Relaxed structures from a DFT study of the reaction O-SiPh(OMe)2* + H → O-SiPh(OMe)* + MeOH (ligand's removal by a hydrogen atom; following O-H* + SiPh(OMe)3 → O-SiPh(OMe)2* + MeOH; the grafted Si is bonded to one O of the surface) on α-cristobalite SiO2(101) with 4.9 single silanols per nm²

They can include metastable forms and reference structures, such as a clean host or a free molecule. Learned potentials proposed many of the starting structures, and made any amorphous part.

A slab (C7H23O65Si33, net moment 1 μB), relaxed in r2SCAN+rVV10 with the first 40 atoms held:
128
Lattice="12.8567 0 0 -2.0524 12.6918 0 0 0 27.5" pbc="T T F"
H 7.08 2.814 6
H 3.353 5.987 6
H -0.375 9.16 6
H 8.755 12.333 6
H 1.73 0.184 6.474
H 10.859 3.357 6.474
H 7.132 6.53 6.474
H 3.405 9.703 6.474
O 5.86 1.102 7.332
O 2.133 4.275 7.332
O 11.262 7.448 7.332
O 7.535 10.621 7.332
Si 6.589 2.542 7.355
Si 2.862 5.715 7.355
Si -0.866 8.888 7.355
Si 8.264 12.061 7.355
Si 2.254 0.294 7.843
O 9.266 0.518 7.774
Si 11.383 3.467 7.843
O 5.539 3.691 7.774
Si 7.656 6.64 7.843
O 1.812 6.864 7.774
Si 3.929 9.813 7.843
O 10.942 10.037 7.774
O 0 2.816 7.898
O 9.129 5.989 7.898
O 5.402 9.162 7.898
O 1.675 12.335 7.898
Si 5.232 0.017 8.345
O 2.383 1.84 8.29
Si 1.505 3.19 8.345
O 11.512 5.013 8.29
Si 10.634 6.363 8.345
O 7.785 8.186 8.29
Si 6.907 9.536 8.345
O 4.058 11.358 8.29
O 7.806 2.577 8.414
O 4.078 5.75 8.414
O 0.351 8.923 8.414
O 9.48 12.096 8.414
Si 9.111 1.723 8.847
Si 1.645 8.062 8.848
Si 10.771 11.238 8.845
O 10.409 2.68 8.862
Si 5.376 4.893 8.859
O 6.68 5.846 8.864
O 2.951 9.017 8.868
O -0.771 12.182 8.867
O 1.562 3.844 9.814
O 10.68 7.012 9.82
O 6.943 10.142 9.84
O 5.262 0.597 9.86
O 8.957 1.156 10.348
O 1.414 7.46 10.329
O 10.477 10.679 10.326
O 5.184 4.344 10.37
O 0.213 2.08 11.191
O 9.216 5.335 11.193
Si 4.677 0.347 11.346
Si 0.93 3.53 11.257
Si 10.023 6.737 11.261
O 5.509 8.494 11.299
Si 6.335 9.889 11.31
O 1.819 11.634 11.359
O -0.147 4.676 11.617
O 9.015 7.934 11.633
O 3.669 1.551 11.722
O 5.35 11.118 11.669
O -0.339 10.134 11.829
Si 11.06 10.825 11.823
Si 9.483 1.396 11.862
Si 5.684 4.524 11.903
Si 1.922 7.615 11.855
O 3.403 6.998 12.01
O 10.952 0.773 12.093
O 7.165 3.91 12.089
O 9.59 2.962 12.236
Si 12.512 1.08 12.346
Si 8.704 4.307 12.339
O 5.778 6.079 12.344
O 2.019 9.171 12.278
Si 1.138 10.526 12.319
O -1.602 12.37 12.255
O 2.097 3.573 12.371
O 11.187 6.691 12.383
Si 4.913 7.445 12.375
O 7.496 9.878 12.429
O 5.857 0.347 12.462
Si -0.366 5.812 12.749
O 8.434 0.651 12.825
Si 3.399 2.719 12.814
O 0.913 6.803 12.826
Si 8.83 9.04 12.807
O 10.078 10.067 12.847
Si 5.191 12.259 12.806
O 4.673 3.715 12.873
O -0.112 1.794 13.795
O 8.869 5.007 13.803
O 5.022 8.215 13.804
O 1.038 11.074 13.851
H 0.796 1.766 14.135
H 9.768 5.047 14.156
O -0.676 5.102 14.182
O 2.993 2.105 14.256
H -0.435 4.17 14.256
H 8.437 7.419 14.278
O 8.716 8.34 14.257
H 5.18 10.632 14.314
O 5.214 11.597 14.297
H 4.615 7.837 14.592
H 3.478 1.354 14.653
Si 2.387 11.233 14.776
H 1.003 8.662 14.973
O 2.182 12.682 15.549
C 1.898 8.589 15.58
H 1.674 6.475 15.846
C 2.667 9.736 15.836
C 2.278 7.346 16.071
H 6.138 0.398 16.301
C 5.091 0.435 16.608
C 3.824 9.595 16.62
H 4.818 1.463 16.839
C 3.434 7.225 16.837
H 4.46 10.453 16.813
C 4.198 8.356 17.123
H 3.739 6.256 17.212
H 2.891 12.507 17.495
H 5.097 8.266 17.721

A slab (C7H23O65Si33, net moment 1 μB), relaxed in r2SCAN+rVV10 with the first 40 atoms held:
128
Lattice="12.8567 0 0 -2.0524 12.6918 0 0 0 27.5" pbc="T T F"
H 7.08 2.814 6
H 3.353 5.987 6
H -0.375 9.16 6
H 8.755 12.333 6
H 1.73 0.184 6.474
H 10.859 3.357 6.474
H 7.132 6.53 6.474
H 3.405 9.703 6.474
O 5.86 1.102 7.332
O 2.133 4.275 7.332
O 11.262 7.448 7.332
O 7.535 10.621 7.332
Si 6.589 2.542 7.355
Si 2.862 5.715 7.355
Si -0.866 8.888 7.355
Si 8.264 12.061 7.355
Si 2.254 0.294 7.843
O 9.266 0.518 7.774
Si 11.383 3.467 7.843
O 5.539 3.691 7.774
Si 7.656 6.64 7.843
O 1.812 6.864 7.774
Si 3.929 9.813 7.843
O 10.942 10.037 7.774
O 0 2.816 7.898
O 9.129 5.989 7.898
O 5.402 9.162 7.898
O 1.675 12.335 7.898
Si 5.232 0.017 8.345
O 2.383 1.84 8.29
Si 1.505 3.19 8.345
O 11.512 5.013 8.29
Si 10.634 6.363 8.345
O 7.785 8.186 8.29
Si 6.907 9.536 8.345
O 4.058 11.358 8.29
O 7.806 2.577 8.414
O 4.078 5.75 8.414
O 0.351 8.923 8.414
O 9.48 12.096 8.414
Si 1.649 8.062 8.85
Si 9.106 1.719 8.854
O 10.407 2.673 8.865
Si 5.376 4.893 8.855
O 6.68 5.846 8.864
O 2.951 9.021 8.865
Si 10.782 11.238 8.851
O -0.774 12.196 8.863
O 5.247 0.688 9.812
O 1.535 3.827 9.826
O 10.625 6.996 9.831
O 6.937 10.175 9.825
O 1.447 7.464 10.333
O 10.613 10.661 10.349
O 8.922 1.137 10.356
O 5.17 4.33 10.354
Si 4.561 0.444 11.243
O 0.051 2.193 11.239
O 1.752 11.706 11.2
Si 0.859 3.597 11.268
O 9.204 5.366 11.319
Si 9.988 6.784 11.3
O 5.513 8.497 11.26
Si 6.297 9.908 11.274
O 3.552 1.634 11.62
O -0.143 4.817 11.596
O 8.989 8.003 11.65
O 5.252 11.114 11.597
Si 9.412 1.36 11.887
Si 5.66 4.522 11.888
Si 1.954 7.676 11.857
Si -1.756 10.892 11.877
O 10.876 0.744 12.148
O 7.126 3.883 12.087
O 3.421 7.044 12.063
O -0.284 10.273 12.129
O 2.096 9.257 12.171
O -1.632 12.464 12.223
O 9.505 2.92 12.263
O 5.784 6.078 12.299
Si 1.271 10.629 12.313
O 5.751 0.45 12.351
Si 12.426 1.134 12.374
O 2.005 3.596 12.41
Si 8.654 4.291 12.406
O 11.177 6.803 12.395
Si 4.95 7.46 12.379
O 7.448 9.971 12.4
Si 5.02 12.291 12.661
O 8.35 0.554 12.836
Si 3.334 2.753 12.785
O 4.615 3.737 12.841
Si -0.367 5.932 12.754
O 0.904 6.932 12.832
Si 8.789 9.138 12.8
O 10.055 10.14 12.841
O -0.199 1.798 13.843
O 5.189 8.231 13.785
O 1.613 11.299 13.751
O 8.753 4.888 13.905
O 4.577 11.52 14.103
H 0.7 1.739 14.195
O 3.006 2.063 14.21
H 9.619 5.142 14.243
O -0.679 5.216 14.176
H -0.362 4.317 14.31
O 8.636 8.512 14.278
H 4.959 10.632 14.25
H 7.804 8.076 14.484
H 3.622 1.418 14.603
H 4.825 7.859 14.617
Si 2.748 11.327 14.908
H 1.321 8.755 15.033
O 4.75 0.189 15.419
C 2.282 8.672 15.529
H 2.17 6.556 15.587
C 2.763 7.428 15.841
C 3.042 9.864 15.827
H 6.555 0.632 16.361
C 4.022 7.265 16.476
C 5.482 0.646 16.565
C 4.24 9.681 16.62
H 4.385 6.279 16.738
H 5.17 1.668 16.767
C 4.699 8.421 16.923
H 4.8 10.543 16.972
H 5.263 0.018 17.43
H 5.605 8.317 17.51

A slab (C7H23O65Si33, net moment 1 μB), relaxed in r2SCAN+rVV10 with the first 40 atoms held:
128
Lattice="12.8567 0 0 -2.0524 12.6918 0 0 0 27.5" pbc="T T F"
H 7.08 2.814 6
H 3.353 5.987 6
H -0.375 9.16 6
H 8.755 12.333 6
H 1.73 0.184 6.474
H 10.859 3.357 6.474
H 7.132 6.53 6.474
H 3.405 9.703 6.474
O 5.86 1.102 7.332
O 2.133 4.275 7.332
O 11.262 7.448 7.332
O 7.535 10.621 7.332
Si 6.589 2.542 7.355
Si 2.862 5.715 7.355
Si -0.866 8.888 7.355
Si 8.264 12.061 7.355
Si 2.254 0.294 7.843
O 9.266 0.518 7.774
Si 11.383 3.467 7.843
O 5.539 3.691 7.774
Si 7.656 6.64 7.843
O 1.812 6.864 7.774
Si 3.929 9.813 7.843
O 10.942 10.037 7.774
O 0 2.816 7.898
O 9.129 5.989 7.898
O 5.402 9.162 7.898
O 1.675 12.335 7.898
Si 5.232 0.017 8.345
O 2.383 1.84 8.29
Si 1.505 3.19 8.345
O 11.512 5.013 8.29
Si 10.634 6.363 8.345
O 7.785 8.186 8.29
Si 6.907 9.536 8.345
O 4.058 11.358 8.29
O 7.806 2.577 8.414
O 4.078 5.75 8.414
O 0.351 8.923 8.414
O 9.48 12.096 8.414
Si 1.649 8.062 8.85
Si 9.106 1.719 8.854
O 10.407 2.673 8.865
Si 5.376 4.893 8.855
O 6.68 5.846 8.864
O 2.951 9.021 8.865
Si 10.782 11.238 8.851
O -0.774 12.196 8.863
O 5.247 0.689 9.811
O 1.535 3.826 9.827
O 10.624 6.997 9.831
O 6.939 10.176 9.824
O 1.445 7.464 10.333
O 10.616 10.659 10.349
O 8.922 1.136 10.357
O 5.172 4.331 10.355
Si 4.56 0.445 11.242
O 0.048 2.195 11.241
O 1.752 11.706 11.199
Si 0.858 3.599 11.269
O 9.206 5.365 11.319
Si 9.988 6.784 11.3
O 5.514 8.496 11.256
Si 6.298 9.907 11.273
O 3.551 1.635 11.62
O -0.142 4.82 11.596
O 5.251 11.112 11.595
O 8.986 8.002 11.651
Si 9.411 1.358 11.888
Si 5.66 4.524 11.889
Si 1.954 7.677 11.856
Si -1.754 10.893 11.877
O 10.875 0.743 12.149
O 7.126 3.886 12.091
O 3.421 7.044 12.059
O -0.282 10.275 12.134
O 2.097 9.258 12.17
O -1.631 12.465 12.219
O 5.751 0.451 12.349
O 9.503 2.918 12.263
O 5.784 6.08 12.302
Si 1.273 10.63 12.314
Si 12.426 1.134 12.375
O 2.004 3.596 12.411
Si 8.655 4.291 12.407
O 11.178 6.807 12.393
Si 4.95 7.461 12.377
O 7.447 9.971 12.4
Si 5.019 12.291 12.656
O 8.349 0.551 12.836
Si 3.334 2.754 12.785
O 4.615 3.738 12.841
Si -0.368 5.936 12.753
O 0.906 6.934 12.833
Si 8.789 9.139 12.8
O 10.054 10.141 12.84
O 1.624 11.301 13.75
O -0.199 1.793 13.845
O 5.185 8.238 13.78
O 8.76 4.889 13.906
O 4.57 11.515 14.097
H 0.7 1.734 14.197
O 3.007 2.063 14.21
H 9.63 5.131 14.243
O -0.686 5.221 14.176
H 4.951 10.626 14.244
H -0.351 4.331 14.321
O 8.64 8.515 14.279
H 7.815 8.066 14.485
H 3.625 1.419 14.603
H 4.828 7.863 14.615
Si 2.76 11.334 14.905
H 1.325 8.763 15.051
O 4.759 0.198 15.412
C 2.29 8.68 15.539
H 2.177 6.564 15.603
C 2.773 7.437 15.849
C 3.055 9.872 15.825
H 6.566 0.623 16.36
C 4.04 7.274 16.472
C 5.493 0.657 16.556
C 4.258 9.69 16.612
H 5.197 1.688 16.742
H 4.403 6.289 16.733
C 4.719 8.431 16.913
H 4.821 10.553 16.958
H 5.257 0.046 17.429
H 5.63 8.327 17.493
